Relaxed surfaces of Sr2CoSi2O7 (P-421m)

Miller indices refer to the conventional cell with roughly a = 8.0 Å, c = 5.2 Å. A slab's termination, or an adsorbate's site, needn't be the most stable one. Unless it was free, the lattice is the bulk crystal's, which may come from another functional.

A (101) slab (6 Co, 42 O, 12 Si and 12 Sr atoms), relaxed in r2SCAN:
72
Lattice="8.024 0 0 0 9.5422 0 0 0 29.6969" pbc="T T F"
O 6.719 9.242 7.75
Sr 6.918 6.966 8.068
Si 6.843 0.597 9.041
O 0.98 7.197 9.012
O 7.404 2.102 9.092
O 4.883 7.293 9.419
Co 4.051 8.936 9.761
O 5.418 0.655 9.928
Si 1.011 8.163 10.248
O 7.853 9.34 10.166
Sr 5.535 3.119 10.311
O 6.484 5.518 10.326
O 2.364 9.081 10.518
Si 5.13 6.354 10.733
O 3.958 5.189 10.788
Sr 1.149 1.934 10.962
O 1.46 4.341 11.255
Co 0.027 5.598 11.546
O 0.672 7.454 11.692
O 3.499 2.933 11.937
Si 2.935 4.487 11.899
O 6.909 2.369 12.143
O 5.159 7.186 12.112
Sr 6.711 9.189 12.396
Sr 2.702 8.062 12.996
O 1.118 0.569 13.24
O 7.335 4.85 13.251
O 2.995 5.305 13.288
Si 6.922 3.293 13.452
O 4.67 0.362 13.733
Co 4.034 2.222 13.693
O 5.562 3.278 14.351
O 0.036 2.694 14.498
Sr 5.365 5.829 14.482
Si 1.127 1.434 14.588
O 6.523 8.372 14.773
O 2.511 2.227 14.924
Si 5.139 9.165 15.109
Sr 1.353 4.77 15.214
O 4.048 7.905 15.199
O 1.55 7.32 15.346
O 0.658 0.695 15.964
Co 0.022 8.377 16.003
Si 2.91 7.306 16.245
O 7.007 5.294 16.409
O 3.323 5.748 16.445
O 5.13 0.487 16.456
Sr 6.714 2.537 16.7
Sr 2.699 1.409 17.3
O 1.147 3.413 17.584
O 2.897 8.23 17.553
Si 6.947 6.111 17.797
O 7.511 7.666 17.76
O 4.684 3.144 18.005
Co 4.039 5 18.15
O 5.472 6.257 18.442
Sr 5.161 8.665 18.734
O 7.97 5.41 18.909
Si 1.118 4.245 18.963
O 6.376 1.518 19.179
Si 5.023 2.436 19.448
O 2.472 5.081 19.371
Sr 1.524 7.48 19.385
O 3.841 1.259 19.53
O 1.406 0.401 19.769
Co 0.039 1.662 19.936
O 0.87 3.306 20.277
O 3.392 8.497 20.605
Si 2.832 0.459 20.656
O 4.992 3.402 20.684
Sr 2.906 3.633 21.628
O 2.707 1.356 21.947

A (201) slab (8 Co, 56 O, 16 Si and 16 Sr atoms), relaxed in r2SCAN with the first 48 atoms held:
96
Lattice="8.024 0 0 0 13.0792 0 0 0 30.0819" pbc="T T F"
O 2.892 12.594 11.986
O 7.385 12.107 12.132
O 6.49 2.813 12.32
Si 5.122 3.698 12.411
Si 6.914 10.672 12.749
Sr 5.342 0.351 12.902
O 4.012 2.577 12.947
O 0.639 4.988 12.877
Sr 6.694 6.946 12.945
O 1.534 2.029 13.33
O 5.132 4.967 13.386
Co 0 3.234 13.457
O 1.12 8.04 13.528
Co 4.012 9.774 13.457
O 5.546 10.979 13.584
Sr 2.682 6.062 13.969
O 4.651 8.019 14.037
O 0 10.43 13.967
Sr 1.33 12.656 14.012
Si 2.902 2.335 14.165
Si 1.11 9.31 14.503
O 2.478 10.194 14.593
O 3.373 0.901 14.782
O 6.904 0.413 14.928
O 2.892 3.594 15.154
O 7.385 3.106 15.3
O 6.49 6.891 15.489
Si 5.122 7.776 15.579
Si 6.914 1.671 15.917
O 0.639 9.066 16.045
Sr 5.342 4.429 16.07
O 4.012 6.655 16.115
Sr 6.694 11.024 16.113
O 1.534 6.107 16.498
Co 4.012 0.773 16.625
Co 0 7.312 16.625
O 5.132 9.046 16.554
O 1.12 12.119 16.696
O 5.546 1.978 16.752
O 0 1.429 17.135
Sr 2.682 10.14 17.137
Sr 1.33 3.655 17.18
O 4.651 12.098 17.205
Si 2.902 6.414 17.333
Si 1.11 0.309 17.671
O 2.478 1.193 17.762
O 3.373 4.979 17.95
O 6.904 4.491 18.096
O 5.131 1.021 8.136
O 5.877 5.405 9.032
O 7.227 7.99 9.061
O 6.393 11.993 9.308
Si 5.112 13.069 9.329
Sr 6.313 2.905 9.52
O 3.877 11.908 9.579
Si 6.587 6.678 9.72
Sr 5.503 9.601 9.787
Co 4.178 5.694 10.325
O 1.482 10.98 10.303
Co 7.892 11.862 10.282
O 0.952 3.699 10.482
O 5.082 0.931 10.651
O 5.355 7.208 10.723
O 7.808 6.168 10.772
Sr 1.175 8.486 10.816
Sr 2.698 1.952 10.911
O 4.498 3.891 10.909
Si 2.957 11.425 10.883
O 2.36 6.021 11.112
Si 0.987 5.097 11.259
O 3.567 9.998 11.446
O 6.976 9.427 11.754
O 2.964 7.659 18.328
O 7.579 7.088 18.636
Si 4.999 11.989 18.823
O 6.372 11.065 18.97
O 0.486 0.115 19.173
Sr 6.709 2.055 19.17
Si 6.969 5.661 19.199
Sr 5.187 8.6 19.266
O 3.796 10.918 19.31
O 1.07 3.075 19.431
O 1.343 9.878 19.359
O 4.964 0.307 19.6
Co 3.881 5.224 19.8
O 5.494 6.106 19.78
Co 0.166 11.392 19.757
Sr 1.491 7.485 20.295
Si 2.576 10.408 20.362
O 7.889 5.178 20.503
Sr 2.302 1.102 20.562
Si 1.1 4.016 20.752
O 2.381 5.093 20.774
O 3.215 9.096 21.02
O 1.865 11.68 21.05
O 1.119 2.986 21.946

A (221) slab (10 Co, 70 O, 20 Si and 20 Sr atoms), relaxed in r2SCAN with the first 46 atoms held:
120
Lattice="11.3476 0 0 5.6738 11.7844 0 0 0 28.6748" pbc="T T F"
Si 4.407 7.445 12.14
Si 12.614 7.445 12.14
O 7.211 3.002 12.214
O 9.811 3.002 12.214
Co 5.674 1.795 12.272
Co 11.348 1.795 12.272
O 2.837 0.03 12.733
Sr 2.837 4.487 12.661
O 8.511 8.416 12.673
O 5.041 6.158 12.916
O 11.98 6.158 12.916
O 4.42 8.848 12.91
O 12.601 8.848 12.91
O 8.511 5.763 13.022
O 6.306 0.152 13.124
O 10.715 0.152 13.124
O 1.537 2.392 13.323
O 4.137 2.392 13.323
Si 2.837 1.426 13.515
Sr 6.629 9.981 13.533
Sr 10.392 9.981 13.533
Si 8.511 7.172 13.781
Sr 8.511 3.567 14.337
O 14.184 11.484 14.359
Si 6.941 0.187 14.626
Si 10.081 0.187 14.626
O 7.211 7.528 14.7
O 9.811 7.528 14.7
Co 5.674 6.321 14.759
Co 11.348 6.321 14.759
Sr 14.184 9.014 15.148
O 2.837 1.158 15.159
O 2.837 4.556 15.22
O 6.927 1.59 15.397
O 10.094 1.59 15.397
O 11.98 10.685 15.403
O 16.389 10.685 15.403
O 8.511 10.29 15.509
O 6.306 4.679 15.61
O 10.715 4.679 15.61
O 4.137 6.919 15.809
O 12.884 6.919 15.809
Sr 4.718 2.723 16.019
Sr 12.303 2.723 16.019
Si 14.184 5.953 16.002
Si 8.511 11.699 16.268
O 14.18 11.382 7.758
O 5.377 2.942 8.344
O 11.642 2.935 8.342
O 14.164 8.554 8.444
Sr 6.737 1.076 8.789
Sr 10.283 1.068 8.787
Si 14.175 10.116 8.756
O 2.836 2.494 9.2
Sr 14.179 6.305 9.388
Si 4.4 2.943 9.593
Si 12.618 2.94 9.592
O 12.842 10.463 9.763
O 15.517 10.451 9.758
O 8.51 3.943 10.123
Co 5.487 9.194 10.087
Co 11.534 9.186 10.078
O 8.511 7.146 10.338
Sr 2.838 0.11 10.358
O 4.348 4.328 10.448
O 12.667 4.325 10.445
O 8.512 1.299 10.541
O 0.812 1.571 10.486
O 4.86 1.575 10.486
O 5.059 7.435 10.633
O 11.963 7.431 10.633
O 7.224 9.592 10.732
O 9.799 9.591 10.73
Sr 6.682 5.355 10.984
Sr 10.338 5.355 10.987
Si 8.511 8.58 10.987
Si 8.511 2.778 11.226
O 14.185 6.979 11.827
Sr 14.183 10.923 11.875
O 8.511 4.158 16.815
Sr 8.51 8.125 16.796
O 1.535 0.314 17.145
O 4.139 0.314 17.145
Si 6.954 4.642 17.099
Si 10.067 4.642 17.099
Co 5.778 10.813 17.3
Co 11.244 10.813 17.3
Sr 8.511 1.667 17.634
O 2.837 5.679 17.645
O 6.313 3.357 17.894
O 10.709 3.357 17.894
O 6.312 9.044 17.871
O 10.709 9.043 17.87
O 6.918 5.937 18.036
O 10.104 5.936 18.037
O 2.836 3.028 18.101
O 14.184 8.867 18.232
O 12.9 11.318 18.205
O 15.47 11.318 18.206
Si 14.184 10.434 18.343
Sr 4.828 7.207 18.556
Sr 12.193 7.207 18.556
Si 2.836 4.465 18.807
O 8.511 8.865 19.163
Sr 2.837 0.632 19.331
Si 6.903 9.299 19.421
Si 10.118 9.298 19.42
Co 5.859 4.188 19.56
Co 11.161 4.19 19.559
O 4.153 4.876 19.666
O 12.868 4.877 19.666
O 6.807 10.828 19.796
O 10.214 10.828 19.795
O 8.51 2.119 20.023
Sr 8.51 6.695 20.334
O 6.369 8.052 20.288
O 10.653 8.052 20.288
Si 8.51 3.513 20.671
O 7.221 4.411 20.883
O 9.799 4.411 20.883

A (110) slab (4 Co, 28 O, 8 Si and 8 Sr atoms), relaxed in r2SCAN with the first 20 atoms held:
48
Lattice="5.1643 0 0 0 11.3476 0 0 0 27.0587" pbc="T T F"
O 1.325 1.254 11.804
Si 4.889 1.267 11.804
O 4.333 2.837 11.804
O 1.325 4.42 11.804
Si 4.889 4.407 11.804
Sr 2.617 6.629 11.804
O 0.832 8.511 11.804
Sr 2.617 10.392 11.804
O 4.135 0.633 13.104
O 4.135 5.041 13.104
Si 0.275 8.511 13.374
O 3.839 8.511 13.387
Sr 2.547 2.837 13.685
O 1.03 7.211 14.008
O 1.03 9.811 14.008
Co 0 0 14.641
Co 0 5.674 14.641
O 1.03 1.537 15.273
O 1.03 4.137 15.273
Sr 2.547 8.511 15.596
O 3.682 2.836 7.792
Si 0.048 2.85 7.931
O 0.919 1.552 8.181
O 0.893 4.136 8.302
Co 0.149 0.091 9.089
Co 0.233 5.666 9.174
O 0.845 7.287 9.556
O 0.861 9.905 9.693
Sr 2.505 2.822 9.92
Si 0.144 8.565 10.272
O 4.125 0.699 10.468
O 4.147 4.986 10.461
O 3.738 8.543 10.464
O 3.894 2.837 16.036
Si 0.355 2.837 16.073
O 4.139 6.269 16.183
O 4.139 10.752 16.185
Sr 2.555 0.923 17.308
Sr 2.555 4.75 17.309
O 4.309 8.51 17.359
O 1.268 6.942 17.544
Si 4.819 6.924 17.522
O 1.268 10.078 17.545
Si 4.819 10.096 17.522
O 1.006 2.837 17.562
O 3.997 6.436 18.813
O 3.997 10.584 18.814
Sr 2.529 8.51 19.065

A (211) slab (8 Co, 56 O, 16 Si and 16 Sr atoms), relaxed in r2SCAN with the first 38 atoms held:
96
Lattice="9.5422 0 0 3.9523 11.8244 0 0 0 27.5825" pbc="T T F"
O 5.799 0.475 11.792
O 2.816 5.714 11.824
O 10.249 7.36 11.821
O 7.776 2.016 12.345
Si 8.409 3.554 12.255
O 7.68 9.533 12.304
Sr 10.402 9.895 12.351
O 9.967 3.312 12.673
Si 11.484 6.705 12.727
O 2.857 0.275 12.826
Sr 0.319 0.539 12.792
Sr 4.829 4.477 12.808
Co 4.531 8.442 12.82
Si 6.541 1.165 13.07
O 7.55 4.553 13.165
Si 6.822 10.519 13.227
Sr 8.165 7.032 13.328
O 12.226 8.034 13.313
O 5.264 10.121 13.501
O 5.626 7.019 13.594
O 11.298 11.782 13.818
O 5.667 2.143 13.987
O 10.68 6.055 13.989
Co 10.7 4.124 14.293
O 3.004 3.664 14.739
O 9.563 8.903 14.771
O 7.454 10.55 14.768
Si 5.614 6.744 15.202
O 0.933 0.898 15.25
Sr 3.654 1.26 15.298
O 4.981 5.205 15.292
O 7.172 6.502 15.62
Sr 7.066 3.729 15.739
Si 8.689 9.895 15.674
O 9.605 3.465 15.773
Sr 11.576 7.666 15.754
Co 11.278 11.631 15.767
Si 3.746 4.354 16.017
O 1.508 1.601 8.324
O 3.099 8.777 8.542
O 3.54 4.257 8.794
O 4.855 10.712 8.924
Co 10.921 9.281 9.012
O 6.167 3.232 9.159
Si 1.496 0.427 9.368
O 10.469 6.121 9.466
Sr 3.389 6.506 9.552
Si 4.741 3.774 9.727
O 9.379 8.645 9.719
Si 3.771 9.765 9.678
Sr 7.627 1.415 9.861
Sr 1.463 3.523 9.901
Co 7.131 4.941 9.995
Sr 6.965 9.298 10.01
O 6.908 11.745 9.964
O 11.937 10.514 10.23
Si 9.522 7.071 10.296
O 0.442 0.91 10.526
O 5.295 5.187 10.486
O 8.489 3.768 10.638
O 7.97 6.68 10.57
O 4.545 8.835 10.774
O 4.111 2.852 10.95
Co 3.916 0.953 11.286
O 4.748 7.726 16.124
Si 9.643 1.887 16.188
O 9.419 11.215 16.282
Sr 5.36 10.222 16.438
O 8.072 1.505 16.493
O 12.378 10.208 16.455
O 4.58 3.19 16.842
O 2.924 5.352 16.95
O 7.852 9.212 16.901
Co 7.873 7.296 17.32
O 9.689 6.663 17.511
O 0.786 1.913 17.691
O 2.873 0.224 17.92
O 11.404 8.485 18.084
Si 12.225 9.93 18.077
Sr 10.55 4.468 18.222
O 6.566 6.287 18.564
O 4.158 9.545 18.58
O 8.041 3.933 18.688
Sr 4.034 7.102 18.66
Sr 8.801 10.571 18.728
Si 1.935 1.236 18.758
Co 4.366 3.221 18.76
Si 10.297 7.463 18.844
O 11.315 11.047 18.805
O 2.706 2.651 19.143
Si 6.81 4.823 19.069
Sr 8.395 1.312 19.198
O 9.136 8.331 19.487
O 11.268 6.413 19.584
O 5.602 4.117 19.813
O 0.99 0.759 19.933

A (100) slab (4 Co, 28 O, 8 Si and 8 Sr atoms), relaxed in r2SCAN:
48
Lattice="5.1643 0 0 0 8.024 0 0 0 32.392" pbc="T T F"
O 4.737 3.984 7.883
Sr 2.765 4.964 8.732
Si 0.072 2.985 9.02
O 4.624 1.466 9.093
O 1.651 2.985 9.301
Co 4.926 0.099 10.2
O 4.502 3.712 10.415
O 4.269 6.361 10.521
Si 4.994 5.063 11.247
O 1.428 5.147 11.303
Sr 2.507 2.688 11.542
O 0.903 0.53 11.697
O 4.231 4.863 12.677
Sr 2.605 6.686 12.841
O 3.767 1.048 13.088
Si 0.205 1.061 13.081
O 0.939 2.451 13.501
Co 5.159 4.03 14.176
O 0.808 8.015 14.205
O 1.044 5.536 14.847
Si 0.275 6.895 15.32
O 3.841 6.881 15.345
Sr 2.603 1.294 15.525
O 4.125 3.355 15.694
O 1.036 7.367 16.687
Sr 2.557 5.306 16.857
O 1.32 2.87 17.036
Si 4.885 2.883 17.061
O 4.117 1.523 17.534
Co 0.002 0.018 18.206
O 4.353 4.003 18.176
O 4.222 6.463 18.881
O 1.393 5.059 19.294
Si 4.956 5.073 19.301
Sr 2.556 2.673 19.541
O 0.931 0.849 19.705
O 4.257 4.542 20.685
Sr 2.653 6.701 20.839
Si 0.167 1.051 21.134
O 3.733 1.134 21.076
O 0.891 2.349 21.86
O 0.659 7.724 21.968
Co 0.233 4.11 22.182
O 3.508 6.997 23.081
O 0.534 5.477 23.29
Si 5.087 6.996 23.363
Sr 2.393 0.95 23.652
O 0.422 7.994 24.5

A (102) slab (10 Co, 70 O, 20 Si and 20 Sr atoms), relaxed in r2SCAN:
120
Lattice="8.024 0 0 0 16.8584 0 0 0 30.4956" pbc="T T F"
Sr 6.867 13.167 7.932
O 6.481 15.45 8.256
O 1.017 13.301 8.742
O 4.703 12.938 9.161
Sr 1.264 7.58 9.73
O 6.646 11.406 9.664
Si 6.751 15.969 9.726
Co 4.103 14.525 9.913
O 7.264 0.579 10.133
O 4.185 10.479 10.106
O 1.576 9.862 10.163
Si 5.168 11.776 10.231
Si 1.06 13.809 10.227
O 7.873 14.947 10.501
Sr 6.888 5.007 10.588
O 7.005 7.463 10.557
O 5.401 15.684 10.684
O 3.263 8.106 10.809
Co 0.095 10.938 10.814
O 2.403 14.617 10.76
Si 3.009 9.727 10.947
O 1.1 5.588 11.226
O 0.73 12.712 11.406
Sr 5.44 1.064 11.698
O 4.873 5.288 11.761
O 5.128 12.321 11.765
Sr 1.133 16.678 11.916
Si 6.945 8.128 12.024
Co 4.042 7 12.171
O 7.415 9.67 12.204
O 6.42 3.358 12.32
O 2.965 10.243 12.479
O 3.888 2.978 12.634
Sr 6.702 14.105 12.584
O 1.405 2.08 12.815
Si 1.147 6.012 12.779
Si 5.051 4.119 12.876
O 0.053 7.278 12.945
O 5.593 7.938 12.904
Sr 2.722 12.903 12.852
O 3.405 0.506 13.156
O 6.924 16.795 13.195
O 2.53 6.62 13.36
Si 2.859 2.018 13.523
Co 7.99 3.126 13.529
Sr 5.374 10.367 13.623
O 1.135 14.783 13.738
O 0.599 4.938 13.871
Sr 1.332 9.123 14.131
O 4.688 14.462 14.108
O 5.102 4.603 14.401
Co 4.012 16.214 14.642
Si 6.918 0.442 14.715
O 6.514 12.677 14.657
O 4.04 12.141 14.941
O 7.33 1.996 14.968
Sr 6.685 6.567 15.049
O 1.525 11.526 14.956
O 2.915 2.445 15.072
Si 5.144 13.362 15.22
Si 1.132 15.224 15.276
Sr 2.673 5.16 15.447
O 6.926 9.282 15.425
O 5.538 0.201 15.541
O 3.317 9.731 15.529
O 0.027 16.444 15.555
Si 2.906 11.285 15.781
O 2.502 15.909 15.839
Co -0.001 12.372 15.855
O 1.089 7.124 16.096
Sr 5.344 2.605 16.365
O 0.676 14.124 16.388
O 4.611 6.789 16.625
O 5.146 13.803 16.759
Sr 1.362 1.36 16.873
Co 3.978 8.601 16.967
Si 6.871 9.71 16.974
O 6.542 5.107 17.136
O 7.417 11.221 17.34
O 2.912 11.791 17.301
O 1.581 3.789 17.592
O 4.065 4.45 17.552
Si 1.039 7.608 17.62
Sr 6.734 15.683 17.644
Si 5.159 5.715 17.717
O 5.417 9.647 17.682
O 7.899 8.749 17.863
Sr 2.69 14.481 17.912
O 6.977 1.484 18.018
O 2.408 8.369 18.177
O 3.403 2.057 18.293
Co 0.029 4.727 18.325
Si 2.933 3.599 18.473
Sr 5.144 11.908 18.579
O 0.861 6.439 18.736
O 1.116 16.265 18.731
Sr 1.428 10.664 18.797
O 4.742 15.873 19.091
O 5.111 6.14 19.27
Si 7.021 2.001 19.55
Co 4.107 0.79 19.683
O 7.275 3.621 19.687
O 6.415 13.968 19.737
O 1.389 12.901 19.812
O 2.993 4.264 19.939
Sr 2.875 6.72 19.909
O 3.86 13.639 19.996
O 5.588 1.865 20.333
Si 5.072 14.776 20.27
Si 1.156 16.809 20.265
O 0.173 1.248 20.39
O 3.252 11.148 20.363
Co 0.09 14.06 20.582
O 2.634 0.321 20.832
Sr 5.275 4.148 20.766
Si 2.739 12.617 20.77
O 0.691 15.647 21.335
O 5.028 15.284 21.755
O 2.469 13.136 22.24
Sr 2.854 15.418 22.564
